Relaxed point defects in GaAl6Sb7 (P63)

Each is one defect in a periodic cell, named by the atoms that it adds and removes. Nearby atoms may have rearranged, and its site needn't be the most stable one. Unless it was free, the lattice is the bulk crystal's, which may come from another functional.

One interstitial H atom (Al24Ga4HSb28, charge +1), relaxed in HSE06:
57
Lattice="11.4657 0 0 5.7328 9.9296 0 0 0 14.2998" pbc="T T T"
Al 4.881 0.971 0.001
Al 8.161 3.801 0.002
Al 7.34 8.064 0.006
Al 14.712 9.472 0.005
Sb 11.189 6.948 2.551
Sb 4.882 1.016 2.677
Sb 12.253 2.318 2.672
Sb 8.191 3.78 2.677
Sb 4.156 5.225 2.67
Sb 7.334 8.062 2.68
Sb 14.735 9.476 2.676
H 12.315 5.768 3.195
Al 2.463 0.462 3.615
Al 9.814 1.892 3.627
Ga 5.762 3.331 3.611
Al 8.888 6.14 3.643
Al 4.895 7.594 3.624
Al 12.298 9.132 3.633
Al 13.377 4.424 3.75
Sb 2.443 0.479 6.275
Sb 9.813 1.892 6.284
Sb 5.724 3.307 6.266
Sb 13.104 4.718 6.35
Sb 8.995 6.148 6.294
Sb 4.902 7.566 6.282
Sb 12.273 8.993 6.285
Al 4.885 0.962 7.176
Al 12.255 2.354 7.204
Al 8.164 3.783 7.18
Al 4.101 5.209 7.2
Ga 11.437 6.645 7.16
Al 7.348 8.058 7.179
Al 14.726 9.465 7.182
Sb 4.908 0.976 9.841
Sb 8.177 3.789 9.844
Sb 11.462 6.64 9.825
Sb 7.366 8.061 9.841
Sb 14.746 9.467 9.844
Sb 12.277 2.379 9.866
Sb 4.102 5.213 9.862
Al 2.464 0.486 10.742
Al 9.824 1.9 10.746
Ga 5.739 3.32 10.74
Al 13.107 4.748 10.739
Al 9.005 6.157 10.711
Al 4.922 7.576 10.746
Al 12.289 9.007 10.71
Sb 2.438 0.487 13.411
Sb 9.803 1.902 13.417
Sb 5.718 3.315 13.401
Sb 13.085 4.744 13.427
Sb 8.97 6.16 13.384
Sb 4.896 7.577 13.416
Sb 12.269 9.018 13.383
Ga 11.422 6.66 14.184
Al 12.253 2.381 14.296
Al 4.075 5.215 14.294

One interstitial H atom (Al24Ga4HSb28, atomic moments summing to 0.5 μB), loosely relaxed in HSE06:
57
Lattice="11.4657 0 0 5.7328 9.9296 0 0 0 14.2998" pbc="T T T"
Al 4.902 0.951 0.04
Al 8.192 3.776 0.07
Sb 12.336 2.582 2.479
Sb 4.146 5.167 2.636
Sb 11.442 6.65 2.639
Sb 7.374 7.96 2.608
Sb 14.693 9.386 2.602
Sb 4.708 0.941 2.703
Sb 8.313 3.551 2.73
Ga 5.753 3.249 3.529
Al 8.975 6.024 3.523
Al 4.903 7.538 3.527
Al 12.192 9.041 3.54
Al 13.141 4.839 3.567
Al 1.804 0.436 3.733
Al 10.244 1.494 3.703
H 11.551 0.249 4.232
Sb 5.737 3.317 6.191
Sb 13.105 4.743 6.232
Sb 9.018 6.167 6.199
Sb 4.926 7.579 6.198
Sb 12.295 8.989 6.212
Sb 2.466 0.504 6.286
Sb 9.843 1.904 6.277
Al 4.94 0.969 7.124
Al 8.179 3.818 7.108
Al 4.106 5.218 7.108
Ga 11.46 6.644 7.11
Al 7.371 8.056 7.127
Al 14.747 9.463 7.133
Al 12.285 2.39 7.185
Sb 4.923 0.967 9.796
Sb 12.291 2.392 9.84
Sb 8.178 3.784 9.786
Sb 4.12 5.201 9.781
Sb 11.457 6.64 9.775
Sb 7.381 8.036 9.797
Sb 14.743 9.449 9.801
Al 2.474 0.474 10.69
Al 9.823 1.891 10.693
Ga 5.746 3.31 10.722
Al 13.129 4.771 10.673
Al 9.02 6.134 10.705
Al 4.93 7.559 10.696
Al 12.284 8.992 10.703
Sb 13.123 4.778 13.333
Sb 2.478 0.467 13.356
Sb 9.808 1.898 13.36
Sb 5.754 3.292 13.392
Sb 9.022 6.12 13.383
Sb 4.924 7.554 13.363
Sb 12.272 8.988 13.379
Al 12.293 2.404 14.143
Al 14.739 9.453 14.247
Al 4.105 5.196 14.271
Ga 11.462 6.632 14.278
Al 7.378 8.035 14.25

One interstitial H atom (Al24Ga4HSb28, charge -1), relaxed in HSE06:
57
Lattice="11.4657 0 0 5.7328 9.9296 0 0 0 14.2998" pbc="T T T"
Al 4.883 0.953 0.079
Al 8.174 3.78 0.088
Sb 12.34 2.569 2.489
Sb 7.368 7.966 2.629
Sb 14.704 9.386 2.609
Sb 4.674 0.916 2.74
Sb 8.323 3.568 2.748
Sb 4.151 5.157 2.653
Sb 11.455 6.665 2.653
Ga 5.793 3.208 3.476
Al 13.156 4.827 3.541
Al 8.999 6.032 3.504
Al 4.919 7.526 3.506
Al 12.217 9.066 3.513
Al 1.926 0.459 3.682
Al 10.279 1.484 3.69
H 11.599 0.288 4.218
Sb 5.732 3.311 6.17
Sb 13.099 4.738 6.221
Sb 9.011 6.167 6.194
Sb 4.921 7.572 6.193
Sb 12.293 8.992 6.203
Sb 2.457 0.503 6.282
Sb 9.833 1.905 6.273
Al 4.927 0.972 7.116
Al 8.16 3.816 7.1
Al 4.099 5.21 7.098
Ga 11.452 6.645 7.098
Al 7.361 8.059 7.122
Al 14.74 9.46 7.126
Al 12.271 2.387 7.177
Sb 4.925 0.966 9.794
Sb 12.292 2.391 9.839
Sb 8.177 3.785 9.784
Sb 4.12 5.198 9.779
Sb 11.46 6.641 9.771
Sb 7.383 8.036 9.798
Sb 14.744 9.447 9.8
Al 2.477 0.474 10.701
Al 9.823 1.891 10.696
Ga 5.749 3.308 10.735
Al 13.13 4.77 10.68
Al 9.024 6.133 10.713
Al 4.932 7.555 10.7
Al 12.286 8.992 10.71
Sb 13.109 4.776 13.339
Sb 2.466 0.471 13.366
Sb 9.791 1.901 13.36
Sb 5.739 3.288 13.406
Sb 9.009 6.123 13.391
Sb 4.912 7.553 13.366
Sb 12.256 8.996 13.385
Al 12.268 2.404 14.16
Al 4.087 5.197 14.288
Ga 11.449 6.639 14.29
Al 7.361 8.041 14.27
Al 14.723 9.455 14.254
